Relaxed structures from a DFT study of the reaction B-C + HF → B-F + H-C of one molecule with one B-C bond in amorphous SiBCN with 8% H (modelled as Si28B24N54C8H10)

They can include metastable forms, forms that only their symmetry keeps from distorting, and reference structures, such as a clean host or a free molecule. Many lattices were held, and may come from another functional. Learned potentials proposed many of the starting structures, and made any amorphous part.

A cell of the film with the gas or its products, at a minimum along the reaction's path (24 B, 8 C, 1 F, 11 H, 54 N and 28 Si atoms), relaxed in r2SCAN+rVV10:
126
Lattice="10.8446 0.0363 -0.2325 0.0377 11.1321 0.0623 -0.2344 0.0622 10.9848" pbc="T T T"
N 6.274 0.448 0.062
N 4.578 4.101 0.123
H 8.77 0.991 0.171
N 8.027 6.866 0.163
B 2.173 7.229 0.26
N 4.108 1.297 0.357
Si 3.388 2.848 0.429
N 8.377 1.851 0.544
C 7.35 4.083 0.547
N 3.606 7.661 0.499
H 0.177 7.697 0.741
B 5.816 4.579 0.863
N 1.125 8.054 0.855
C 1.633 11.047 1.183
B 6.209 9.036 1.293
Si 5.254 0.38 1.428
N 5.766 5.74 1.75
Si 7.286 6.715 1.684
N 5.041 9.81 1.75
Si 1.21 9.438 1.91
B 8.109 4.296 1.999
N 2.777 2.574 2.086
Si 3.951 8.469 2.07
Si 7.797 1.673 2.164
N 6.967 8.311 2.281
Si 2.011 1.057 2.485
N 8.653 0.289 2.572
N 6.12 1.2 2.629
N 8.257 5.642 2.557
N 8.398 3.167 2.892
N 2.59 9.06 2.923
H 8.129 10.611 2.883
N -0.002 9.659 3.106
Si 10.189 0.13 3.236
H 2.687 5.367 3.294
Si 4.927 5.735 3.252
N 0.5 1.404 3.355
N 3.536 4.802 3.378
N 4.468 7.375 3.357
H 1.966 7.648 3.414
Si 3.315 3.156 3.631
F 1.502 6.801 3.699
B 6.694 8.345 3.717
C 3.417 0.189 4.216
Si 5.354 0.921 4.181
Si 7.697 5.776 4.16
B 2.724 9.872 4.186
N 6.092 5.095 4.43
B 0.678 2.319 4.462
N 4.729 2.555 4.518
N 7.388 7.407 4.525
N 5.686 9.062 4.527
Si 8.792 3.332 4.61
B 4.637 8.093 4.627
N 2.053 2.703 4.771
Si 0.037 9.248 4.837
H 10.436 7.01 4.937
N 8.941 5.028 5.021
C 9.99 10.877 5.053
N 10.414 2.712 5.231
N 10.075 7.919 5.215
C 1.789 9.133 5.346
N 6.666 11.146 5.291
N 7.332 2.822 5.351
Si 5.813 3.658 5.353
H 6.971 7.419 5.456
B 6.074 9.863 5.645
Si 2.735 1.362 5.746
H 2.639 4.096 5.703
N 3.93 7.899 5.848
Si 8.386 10.856 5.845
B 2.479 7.872 6.034
H 7.42 2.154 6.103
B 9.078 7.967 6.218
N 1.378 0.41 6.322
Si 10.536 1 6.338
N 2.904 4.907 6.266
B 8.947 5.338 6.423
B 2.011 10.209 6.42
N 8.454 9.247 6.595
N 8.736 6.683 6.933
N 8.819 0.926 6.973
Si 10.691 3.57 7.005
N 5.103 3.826 6.978
B 1.844 5.589 6.97
N 5.89 9.394 7.056
N 2.108 7.016 7.213
N 9.113 4.134 7.25
B 3.905 4.651 7.258
Si 4.332 8.79 7.295
N 3.129 10.025 7.308
C 3.393 1.82 7.524
B 4.9 2.462 7.496
H 5.693 0.627 7.562
N 6.041 1.581 7.662
N 0.9 4.792 7.795
N 0.275 2.087 7.938
Si 7.421 9.307 7.914
Si 7.687 1.307 8.24
B 3.176 6.785 8.23
Si 3.294 0.142 8.346
B 8.182 6.655 8.256
B 8.359 4.053 8.474
Si 1.798 2.057 8.719
C 3.486 5.281 8.708
N 4.032 7.861 8.692
N 7.97 5.372 8.929
N 7.71 7.902 8.873
N 7.51 10.737 8.922
N 8.004 2.806 9.193
N 1.946 0.447 9.427
Si 1.85 4.824 9.355
N 4.654 10.986 9.366
N 1.987 3.2 10.047
B 4.415 5.075 9.955
Si 6.184 10.437 9.956
N 5.483 6.054 10.075
Si 4.696 7.623 10.265
B 7.319 7.944 10.258
B 4.76 0.78 10.384
Si 7.122 5.56 10.364
N 1.434 6.098 10.498
H 0.421 6.077 10.644
B 7.714 2.92 10.664
C 6.114 8.797 10.727
B 1.737 0.206 10.756

A cell of the film with the gas or its products, at a minimum along the reaction's path (24 B, 8 C, 1 F, 11 H, 54 N and 28 Si atoms), relaxed in r2SCAN+rVV10:
126
Lattice="10.8446 0.0363 -0.2325 0.0377 11.1321 0.0623 -0.2344 0.0622 10.9848" pbc="T T T"
N 6.284 0.489 0.072
N 4.598 4.111 0.118
H 8.801 0.986 0.2
N 8.056 6.863 0.177
B 2.223 7.259 0.281
N 4.106 1.305 0.392
Si 3.404 2.862 0.381
N 3.647 7.707 0.506
N 8.419 1.85 0.575
C 7.367 4.081 0.559
H 0.237 7.722 0.788
B 5.831 4.59 0.867
N 1.186 8.078 0.9
C 1.314 11.116 1.022
B 6.261 9.049 1.303
Si 5.275 0.404 1.457
Si 7.302 6.721 1.691
N 5.793 5.745 1.768
N 5.12 9.832 1.758
Si 1.236 9.484 1.938
N 2.636 2.642 1.998
B 8.1 4.279 2.012
Si 1.566 1.314 2.09
Si 3.96 8.549 2.082
Si 7.795 1.667 2.185
N 7.003 8.303 2.295
N 8.615 0.265 2.612
N 8.288 5.647 2.578
N 6.132 1.223 2.66
H 9.943 5.789 2.691
N 2.692 9.376 2.825
N 8.391 3.174 2.908
H 2.694 5.226 2.906
F 0.074 5.731 3.003
H 8.051 10.659 3.028
N 0.009 9.663 3.116
Si 4.892 5.764 3.241
Si 10.155 0.107 3.257
N 0.371 1.478 3.298
N 3.524 4.768 3.286
N 4.418 7.408 3.355
Si 3.291 3.11 3.594
B 6.745 8.354 3.728
Si 5.377 0.92 4.235
Si 7.666 5.78 4.187
B 2.846 9.989 4.189
N 6.056 5.129 4.432
C 3.662 0.135 4.476
B 0.667 2.337 4.461
N 4.728 2.593 4.481
N 7.435 7.417 4.541
N 5.737 9.066 4.521
Si 8.787 3.332 4.629
B 4.665 8.12 4.622
N 2.06 2.64 4.742
Si 0.104 9.247 4.841
H 10.463 7.004 4.947
N 8.909 5.027 5.039
C 10.043 10.873 5.074
N 10.427 2.747 5.225
N 10.13 7.921 5.232
Si 5.796 3.674 5.334
C 1.858 9.123 5.298
N 6.763 11.134 5.298
N 7.316 2.829 5.351
H 7.024 7.453 5.475
B 6.121 9.873 5.642
Si 2.808 1.32 5.742
H 2.66 4.076 5.697
N 3.996 7.902 5.858
Si 8.441 10.852 5.871
B 2.546 7.884 6.016
H 7.365 2.166 6.112
N 2.925 4.895 6.247
B 9.135 7.971 6.242
N 1.43 0.388 6.318
Si 10.596 0.986 6.355
B 8.956 5.34 6.438
B 2.062 10.178 6.407
N 8.515 9.247 6.629
N 8.879 0.928 6.994
N 5.124 3.827 6.975
B 1.878 5.598 6.958
N 8.779 6.686 6.951
N 5.933 9.41 7.061
Si -0.128 3.549 7.221
N 2.163 7.021 7.198
N 9.136 4.132 7.26
B 3.925 4.646 7.25
Si 4.38 8.793 7.302
N 3.139 9.987 7.345
C 3.433 1.822 7.529
B 4.936 2.461 7.496
H 5.738 0.628 7.555
N 6.082 1.583 7.661
N 0.923 4.815 7.785
N 0.331 2.107 7.904
Si 7.458 9.314 7.929
Si 7.731 1.309 8.248
B 3.224 6.791 8.221
Si 3.322 0.134 8.337
B 8.221 6.659 8.273
B 8.391 4.052 8.491
Si 1.859 2.086 8.667
C 3.516 5.285 8.699
N 4.089 7.855 8.695
N 8.002 5.372 8.944
N 7.747 7.906 8.888
N 7.539 10.75 8.938
N 8.039 2.804 9.213
Si 1.872 4.855 9.348
N 1.941 0.459 9.366
N 4.663 10.994 9.392
B 4.442 5.087 9.949
N 2.009 3.213 10.015
Si 6.209 10.465 9.974
N 5.511 6.061 10.093
Si 4.734 7.645 10.279
B 7.357 7.951 10.271
B 4.759 0.79 10.41
Si 7.148 5.562 10.374
N 1.483 6.111 10.526
B 1.547 0.205 10.626
B 7.746 2.913 10.686
H 0.481 6.059 10.732
C 6.161 8.813 10.737

A cell of the film after the reaction (24 B, 8 C, 1 F, 11 H, 54 N and 28 Si atoms), relaxed in r2SCAN+rVV10:
126
Lattice="10.8446 0.0363 -0.2325 0.0377 11.1321 0.0623 -0.2344 0.0622 10.9848" pbc="T T T"
N 6.237 0.484 0.016
N 8.045 6.872 0.15
H 8.75 0.974 0.18
N 4.621 4.042 0.164
B 2.199 7.258 0.265
N 4.043 1.228 0.376
Si 3.408 2.805 0.393
N 8.387 1.851 0.543
C 7.384 4.09 0.546
N 3.621 7.706 0.472
H 0.196 7.751 0.687
N 1.145 8.09 0.848
C 1.162 0.039 0.896
B 5.85 4.556 0.893
B 6.246 9.039 1.284
Si 5.259 0.401 1.424
Si 7.3 6.718 1.673
N 5.117 9.835 1.74
N 5.782 5.732 1.754
Si 1.158 9.527 1.853
N 2.631 2.631 1.994
B 8.127 4.312 2.002
Si 3.925 8.576 2.032
Si 1.52 1.332 2.053
Si 7.756 1.71 2.151
N 6.973 8.294 2.28
N 8.531 0.287 2.565
N 6.087 1.281 2.609
N 8.265 5.657 2.562
N 2.656 9.471 2.687
N 10.727 9.72 2.759
N 8.395 3.183 2.892
H 2.699 5.253 2.959
H 7.975 10.694 3.019
Si 10.081 0.149 3.172
Si 4.89 5.759 3.219
N 0.329 1.506 3.267
N 3.524 4.763 3.299
N 4.362 7.402 3.294
Si 3.285 3.105 3.584
B 6.701 8.357 3.711
B 2.782 10.209 4.001
Si 5.374 0.975 4.2
Si 7.686 5.81 4.162
C 3.659 0.23 4.39
B 0.642 2.335 4.45
N 6.057 5.161 4.441
N 4.725 2.632 4.487
N 7.426 7.449 4.531
N 5.654 9.05 4.492
Si 8.778 3.344 4.61
B 4.617 8.065 4.572
N 2.032 2.647 4.714
Si 0.015 9.348 4.734
H 2.099 8.482 4.847
F 2.019 6.597 4.887
N 8.923 5.04 5.016
H 10.608 7.097 5.037
C 1.779 9.49 5.03
C 9.967 10.929 5.002
N 10.41 2.735 5.236
N 10.185 7.996 5.247
N 7.309 2.83 5.33
Si 5.802 3.699 5.343
N 6.702 11.124 5.251
H 7.01 7.47 5.463
B 6.039 9.866 5.607
Si 2.78 1.336 5.722
H 2.664 3.921 5.732
N 3.995 7.742 5.826
Si 8.381 10.865 5.83
B 2.763 7.037 5.958
H 7.387 2.201 6.117
B 9.139 8.002 6.218
N 1.406 0.425 6.335
Si 10.555 0.983 6.325
B 2.035 10.211 6.324
N 2.9 4.669 6.383
B 8.962 5.351 6.413
N 8.46 9.255 6.581
N 8.801 6.701 6.929
N 8.836 0.92 6.965
Si 10.653 3.527 7.037
N 5.171 3.784 7.015
N 5.848 9.389 7.02
B 1.856 5.37 7.098
N 9.092 4.131 7.236
Si 4.295 8.715 7.246
B 3.94 4.514 7.342
N 2.225 6.778 7.265
N 3.062 9.911 7.281
H 5.719 0.564 7.531
C 3.42 1.781 7.51
B 4.936 2.405 7.485
N 6.06 1.519 7.638
N 0.265 2.049 7.94
N 0.868 4.704 7.915
Si 7.392 9.297 7.877
Si 7.701 1.282 8.231
B 8.202 6.661 8.239
Si 3.274 0.065 8.283
B 3.268 6.664 8.293
B 8.341 4.051 8.462
Si 1.825 2.037 8.658
N 4.085 7.786 8.669
C 3.523 5.179 8.783
N 7.699 7.898 8.846
N 7.971 5.377 8.913
N 7.5 10.719 8.902
N 7.995 2.8 9.182
N 1.91 0.401 9.323
Si 1.86 4.777 9.434
N 4.607 10.928 9.358
Si 6.171 10.442 9.938
N 1.998 3.135 10.049
B 4.457 5.021 10.008
N 5.492 6.033 10.108
B 7.332 7.948 10.239
Si 4.723 7.619 10.266
B 4.692 0.731 10.375
Si 7.14 5.563 10.361
N 1.461 6.082 10.549
B 1.487 0.205 10.581
B 7.727 2.918 10.657
H 0.448 6.068 10.694
C 6.136 8.8 10.718

A cell of the film after the reaction (24 B, 8 C, 1 F, 11 H, 54 N and 28 Si atoms), relaxed in r2SCAN+rVV10:
126
Lattice="10.8707 -0.2289 -0.0519 -0.2231 10.5665 0.1916 -0.0563 0.1841 11.2328" pbc="T T T"
H 8.928 4.26 0.09
H 7.156 0.113 0.188
N 10.807 0.001 0.333
Si 5.064 7.116 0.391
N 2.228 1.054 0.634
N 3.319 4.359 0.651
Si 8.461 2.121 0.795
H 2.553 3.711 0.786
N 9.192 3.658 0.871
B 0.84 1.198 0.978
N 6.734 7.339 0.976
N 8.73 8.887 1.067
B 9.362 10.218 1.179
Si 5.664 2.99 1.535
N 3.928 6.884 1.569
N 8.983 0.735 1.697
N 6.948 1.935 1.673
N 4.181 10.149 1.693
Si 3.261 0.832 1.977
Si 4.019 5.191 2.025
N 0.555 2.052 2.076
B 9.294 4.239 2.199
Si 7.13 5.953 2.22
Si 7.603 8.432 2.335
N 4.305 2.193 2.51
C 5.82 4.62 2.465
N 8.721 5.472 2.568
Si 7.614 0.807 2.751
N 6.763 9.783 2.893
B 0.593 0.995 3.136
B 0.392 3.065 3.074
Si 3.261 7.286 3.068
Si 5.069 9.682 3.113
N 9.985 3.471 3.218
H 0.965 7.538 3.196
N 2.946 5.563 3.323
C 2.044 0.457 3.424
N 1.808 8.091 3.36
C 7.389 7.188 3.629
N 4.577 8.195 3.782
N 10.399 0.744 4.066
B 8.526 6.07 4.127
N 5.197 0.237 4.183
N 7.86 1.717 4.204
Si 4.718 1.843 4.203
B 2.284 1.784 4.339
Si 9.462 2.267 4.309
C 1.294 2.906 4.375
Si 6.245 4.49 4.431
Si 1.599 9.366 4.462
B 2.511 5.077 4.595
Si 5.873 7.423 4.627
N 5.305 5.853 4.914
N 9.731 6.569 4.913
H 1.516 3.768 4.986
N 7.844 4.944 4.979
F 1.354 5.678 5.041
H 10.393 5.798 4.998
N -0.018 9.371 5.103
B 0.054 0.19 5.247
N 3.366 1.753 5.303
C 5.752 2.88 5.288
H 5.055 10.329 5.279
B 7.058 1.97 5.416
N 3.354 4.524 5.599
B 0.521 2.308 5.717
B 4.17 5.758 5.745
N 10.1 2.686 5.86
N 2.558 9.339 5.901
Si 10.191 7.844 5.951
Si 2.821 0.414 6.278
N 6.118 8.083 6.261
C 0.92 0.957 6.427
B 7.957 5.104 6.447
Si 4.304 3.46 6.49
N 7.696 1.385 6.592
B 7.51 7.683 6.608
N 8.681 8.537 6.73
C 3.73 6.778 6.779
N 0.68 7.584 7.042
Si 2.396 7.995 7.027
Si 9.039 2.461 7.135
B 5.064 7.523 7.084
N 7.649 6.351 7.203
N 8.115 3.915 7.312
N 5.227 4.671 7.452
H 0.522 6.697 7.526
N 3.91 0.219 7.602
B 7.164 1.094 7.895
N 3.529 2.788 7.931
B 4.301 5.737 8.099
Si 0.316 0.671 8.19
Si 6.61 3.951 8.162
Si 8.575 9.222 8.342
Si 4.532 1.523 8.539
N 9.905 1.668 8.497
N 5.213 7.128 8.549
N 7.968 0.114 8.632
C 6.253 2.138 8.643
N 2.956 8.595 8.634
B 2.741 10.052 8.707
Si 6.987 6.631 8.803
N 10.166 9.552 8.801
B 2.951 3.691 8.927
H -0.07 8.985 8.914
N 1.815 0.286 9.084
N 3.406 5.055 9.221
B 4.186 8.113 9.243
B 8.742 1.198 9.308
N 6.971 5.063 9.513
N 7.781 8.048 9.483
N 2.065 2.978 9.809
N 4.175 0.881 10.138
B 6.695 2.41 10.124
Si 2.498 1.354 10.23
N 8.057 1.968 10.377
H 1.553 3.52 10.496
B 6.01 4.754 10.538
B 3.75 5.111 10.634
N 4.516 8.556 10.572
N 5.058 5.764 10.949
N 5.903 3.382 10.998
Si 7.457 8.706 11.071
N 6.389 10.072 11.209
H 0.088 10.285 11.203
Si 4.689 10.17 11.255

A cell of the film with the gas or its products, at a minimum along the reaction's path (24 B, 8 C, 1 F, 11 H, 54 N and 28 Si atoms), relaxed in r2SCAN+rVV10:
126
Lattice="10.8446 0.0363 -0.2325 0.0377 11.1321 0.0623 -0.2344 0.0622 10.9848" pbc="T T T"
N 6.316 0.457 0.122
N 4.576 4.106 0.1
N 8.033 6.852 0.147
H 8.794 0.99 0.184
B 2.198 7.263 0.234
N 4.137 1.314 0.406
Si 3.395 2.851 0.372
C 7.343 4.071 0.539
N 3.622 7.69 0.481
N 8.415 1.857 0.558
H 0.2 7.778 0.654
B 5.808 4.587 0.85
N 1.155 8.079 0.848
C 1.277 11.119 0.993
B 6.243 9.026 1.292
Si 5.264 0.375 1.478
N 5.757 5.75 1.736
Si 7.291 6.704 1.669
N 5.1 9.804 1.754
Si 1.209 9.481 1.889
N 2.605 2.627 1.985
B 8.098 4.279 1.99
Si 1.521 1.313 2.06
Si 3.936 8.524 2.062
Si 7.767 1.663 2.164
N 6.998 8.289 2.276
N 8.25 5.623 2.544
N 8.579 0.253 2.578
N 6.108 1.208 2.672
H 2.738 5.15 2.77
N 2.663 9.363 2.774
N 10.801 9.685 2.811
N 8.382 3.156 2.889
H 8.013 10.641 2.979
Si 10.113 0.088 3.224
Si 4.887 5.744 3.225
N 0.337 1.457 3.279
N 3.525 4.726 3.261
N 4.398 7.392 3.35
Si 3.276 3.069 3.592
B 6.748 8.332 3.711
Si 7.673 5.749 4.142
Si 5.347 0.884 4.238
B 2.808 9.912 4.182
N 6.048 5.099 4.406
C 3.632 0.056 4.496
B 0.647 2.292 4.452
N 4.702 2.554 4.486
N 7.412 7.376 4.517
N 5.75 9.046 4.511
Si 8.77 3.309 4.604
B 4.674 8.112 4.609
N 2.041 2.568 4.73
Si 0.043 9.179 4.741
N 8.915 5.003 5.011
H 10.411 6.969 4.975
C 10.026 10.833 5.038
C 1.829 8.897 5.077
N 10.405 2.695 5.227
N 10.066 7.897 5.202
N 7.305 2.813 5.332
Si 5.786 3.649 5.308
N 6.731 11.13 5.278
H 6.984 7.398 5.442
B 6.087 9.869 5.634
Si 2.776 1.222 5.736
H 2.64 3.958 5.721
N 4.005 7.914 5.849
Si 8.408 10.824 5.826
B 2.574 7.734 5.899
H 7.347 2.137 6.082
H 1.646 9.171 6.131
N 2.904 4.815 6.216
B 9.068 7.956 6.209
Si 10.509 1.006 6.343
N 1.351 0.406 6.373
B 8.931 5.323 6.411
N 8.427 9.224 6.578
B 1.866 5.532 6.918
N 8.734 6.668 6.922
N 8.829 0.908 6.953
Si 10.684 3.568 7.009
N 5.126 3.816 6.954
N 2.176 6.951 7.115
N 5.852 9.463 7.065
B 1.68 10.351 7.146
N 9.104 4.122 7.241
B 3.915 4.607 7.225
Si 4.296 8.832 7.301
H 5.73 0.608 7.492
C 3.415 1.821 7.504
B 4.921 2.451 7.457
N 3.068 10.019 7.454
N 6.062 1.566 7.618
N 0.908 4.787 7.77
F 0.642 9.729 7.81
Si 7.397 9.31 7.902
N 0.269 2.095 7.95
Si 7.7 1.295 8.224
B 8.173 6.646 8.242
B 3.228 6.75 8.167
Si 3.392 0.186 8.38
B 8.351 4.04 8.468
Si 1.832 2.096 8.656
C 3.508 5.254 8.665
N 4.062 7.822 8.659
N 7.964 5.36 8.917
N 7.693 7.893 8.852
N 7.536 10.738 8.928
N 8.005 2.791 9.188
Si 1.864 4.846 9.325
N 1.991 0.504 9.386
N 4.723 11.039 9.409
B 4.425 5.07 9.923
N 1.996 3.216 10.01
Si 6.235 10.457 9.995
N 5.486 6.05 10.067
Si 4.707 7.629 10.248
B 7.324 7.934 10.242
B 4.814 0.812 10.442
Si 7.122 5.55 10.354
N 1.456 6.133 10.459
B 1.541 0.218 10.615
H 0.439 6.133 10.578
B 7.724 2.908 10.665
C 6.132 8.796 10.721

A cell of the film after the reaction (24 B, 8 C, 1 F, 11 H, 54 N and 28 Si atoms), relaxed in r2SCAN+rVV10:
126
Lattice="10.8446 0.0363 -0.2325 0.0377 11.1321 0.0623 -0.2344 0.0622 10.9848" pbc="T T T"
N 6.28 0.479 0.076
N 4.581 4.091 0.112
H 8.789 0.982 0.186
N 8.042 6.848 0.162
B 2.211 7.268 0.25
N 4.092 1.28 0.391
Si 3.393 2.837 0.369
N 3.637 7.694 0.487
N 8.406 1.846 0.561
C 7.347 4.069 0.551
H 0.213 7.795 0.653
C 1.158 0.024 0.896
B 5.81 4.587 0.861
N 1.166 8.097 0.856
B 6.271 9.027 1.302
Si 5.263 0.383 1.457
N 5.753 5.75 1.749
Si 7.292 6.697 1.682
N 5.137 9.812 1.755
Si 1.21 9.525 1.874
Si 1.478 1.341 2.029
N 2.597 2.626 1.98
B 8.096 4.273 2.004
Si 3.953 8.548 2.049
Si 7.77 1.658 2.169
N 7.002 8.279 2.295
N 8.579 0.241 2.574
N 8.244 5.616 2.561
N 6.107 1.213 2.655
H 2.736 5.137 2.746
N 2.702 9.462 2.695
N 8.381 3.149 2.899
H 8.014 10.641 3.003
N 0.01 9.679 3.09
Si 10.115 0.099 3.227
Si 4.871 5.753 3.233
N 0.324 1.48 3.274
N 3.515 4.725 3.26
N 4.362 7.404 3.356
Si 3.271 3.065 3.59
B 6.74 8.328 3.727
B 2.84 9.923 4.137
Si 5.344 0.886 4.225
Si 7.661 5.751 4.157
H 1.787 8.041 4.22
N 6.032 5.107 4.419
C 3.642 0.063 4.485
B 0.644 2.305 4.452
N 4.704 2.557 4.475
N 7.407 7.378 4.538
N 5.733 9.037 4.523
Si 8.764 3.311 4.615
B 4.652 8.104 4.63
N 2.04 2.573 4.735
Si 0.079 9.243 4.82
H 10.408 7 4.934
N 8.907 5.005 5.021
C 1.878 8.835 5.008
C 10.011 10.868 5.044
N 10.407 2.711 5.228
N 10.08 7.925 5.197
N 7.298 2.818 5.344
Si 5.775 3.65 5.313
N 6.731 11.125 5.272
H 6.979 7.399 5.463
B 6.088 9.866 5.635
Si 2.773 1.21 5.725
H 2.632 4.014 5.716
Si 8.403 10.835 5.839
N 4.014 7.88 5.887
B 2.573 7.841 6.046
H 7.341 2.147 6.097
N 2.899 4.858 6.231
B 9.088 7.965 6.213
N 1.354 0.357 6.33
Si 10.517 1.007 6.34
B 8.939 5.328 6.419
N 8.449 9.233 6.59
N 8.755 6.675 6.929
N 8.831 0.916 6.967
Si 10.695 3.576 7.003
N 5.102 3.8 6.956
B 1.868 5.569 6.952
B 1.688 10.242 7.004
N 5.878 9.455 7.069
N 9.115 4.123 7.248
B 3.909 4.617 7.235
N 2.174 6.984 7.201
Si 4.338 8.805 7.313
N 3.065 9.962 7.383
H 5.724 0.598 7.519
C 3.407 1.785 7.497
B 4.908 2.431 7.46
N 6.053 1.557 7.637
F 0.662 9.549 7.582
N 0.911 4.798 7.786
N 0.293 2.093 7.92
Si 7.42 9.31 7.913
Si 7.698 1.298 8.236
B 3.238 6.757 8.218
Si 3.347 0.126 8.344
B 8.196 6.649 8.251
B 8.363 4.042 8.476
Si 1.842 2.075 8.647
C 3.515 5.252 8.687
N 4.093 7.826 8.688
N 7.981 5.363 8.927
N 7.719 7.896 8.866
N 7.532 10.74 8.933
N 8.008 2.794 9.196
Si 1.867 4.841 9.34
N 1.95 0.46 9.351
N 4.675 10.979 9.395
B 4.435 5.059 9.939
N 1.999 3.198 10.003
Si 6.216 10.452 9.982
N 5.497 6.038 10.087
Si 4.731 7.625 10.271
B 7.345 7.934 10.255
B 4.758 0.776 10.414
Si 7.137 5.545 10.365
N 1.468 6.119 10.496
B 1.487 0.217 10.585
H 0.453 6.114 10.629
B 7.721 2.905 10.673
C 6.157 8.797 10.733

A cell of the film after the reaction (24 B, 8 C, 1 F, 11 H, 54 N and 28 Si atoms), relaxed in r2SCAN+rVV10:
126
Lattice="10.8707 -0.2289 -0.0519 -0.2231 10.5665 0.1916 -0.0563 0.1841 11.2328" pbc="T T T"
H 7.125 0.128 0.14
H 8.892 4.259 0.058
N 10.817 -0.013 0.383
Si 4.993 7.11 0.41
N 3.272 4.333 0.615
N 2.227 1.059 0.653
H 2.507 3.681 0.734
Si 8.46 2.12 0.788
N 9.171 3.668 0.842
B 0.843 1.21 1.002
N 6.674 7.352 0.981
N 8.692 8.89 1.068
B 9.352 10.212 1.196
Si 5.657 2.996 1.529
N 3.855 6.862 1.594
N 8.981 0.737 1.71
N 6.944 1.944 1.662
N 4.154 10.153 1.705
Si 3.253 0.857 1.999
Si 3.934 5.165 2
N 0.58 2.119 2.063
B 9.259 4.246 2.173
Si 7.079 5.96 2.213
Si 7.558 8.443 2.334
N 4.306 2.203 2.521
C 5.771 4.623 2.452
N 8.67 5.468 2.553
Si 7.597 0.812 2.741
N 6.723 9.795 2.903
B 0.432 3.185 3.011
Si 3.22 7.215 3.132
H 0.923 7.633 3.125
Si 5.025 9.673 3.126
B 0.636 1.115 3.169
N 9.96 3.472 3.174
N 2.837 5.476 3.32
N 1.791 8.091 3.404
C 2.054 0.551 3.464
C 7.365 7.194 3.624
N 4.549 8.174 3.781
N 10.499 0.87 4.124
B 8.503 6.073 4.102
N 5.127 0.221 4.206
N 7.872 1.705 4.194
Si 4.685 1.838 4.217
Si 9.477 2.27 4.281
C 1.422 3.322 4.274
B 2.217 1.943 4.414
B 2.555 4.455 4.351
Si 6.22 4.488 4.425
Si 1.582 9.413 4.461
Si 5.847 7.413 4.621
N 5.256 5.845 4.874
H 10.416 5.839 4.943
N 9.738 6.597 4.85
N 7.815 4.966 4.983
N -0.04 9.443 5.107
B 0.107 0.276 5.295
C 5.748 2.863 5.284
H 5.013 10.31 5.297
N 3.314 1.795 5.358
B 7.084 1.987 5.404
N 3.353 4.475 5.515
B 0.537 3.591 5.63
B 4.074 5.739 5.636
N 10.078 2.871 5.78
Si 10.176 7.88 5.912
N 2.574 9.321 5.875
Si 2.839 0.37 6.297
N 6.083 8.066 6.255
C 0.964 0.808 6.538
Si 4.284 3.428 6.495
B 7.93 5.121 6.455
N 7.766 1.446 6.579
H 1.01 1.902 6.593
B 7.481 7.689 6.606
F 1.012 4.311 6.68
C 3.691 6.725 6.742
N 8.661 8.541 6.723
N 0.676 7.54 6.943
Si 2.384 7.968 6.991
Si 9.094 2.534 7.118
B 5.024 7.482 7.061
N 7.623 6.365 7.206
N 8.114 3.948 7.336
N 5.205 4.652 7.441
H 0.516 6.634 7.392
N 3.909 0.188 7.636
B 7.199 1.121 7.865
N 3.519 2.764 7.942
B 4.264 5.707 8.067
Si 6.592 3.953 8.16
Si 0.32 0.581 8.27
Si 8.55 9.208 8.347
N 9.935 1.655 8.476
N 5.167 7.119 8.534
N 7.976 0.124 8.604
Si 4.533 1.511 8.555
C 6.257 2.133 8.624
N 2.918 8.559 8.61
B 2.721 10.015 8.726
Si 6.94 6.636 8.799
B 2.917 3.669 8.919
N 10.129 9.494 8.875
H -0.125 8.922 9.054
N 1.815 0.223 9.163
N 3.371 5.036 9.199
B 4.146 8.09 9.237
B 8.753 1.204 9.285
N 6.933 5.073 9.511
N 7.729 8.05 9.482
N 2.031 2.951 9.797
B 6.697 2.409 10.109
N 4.178 0.906 10.162
Si 2.497 1.347 10.254
N 8.063 1.962 10.365
H 1.486 3.492 10.458
B 5.973 4.757 10.534
B 3.711 5.098 10.609
N 4.456 8.548 10.576
N 5.01 5.763 10.946
N 5.891 3.38 10.987
Si 7.414 8.706 11.072
N 6.355 10.074 11.191
Si 4.655 10.168 11.263
H 0.116 10.264 11.276
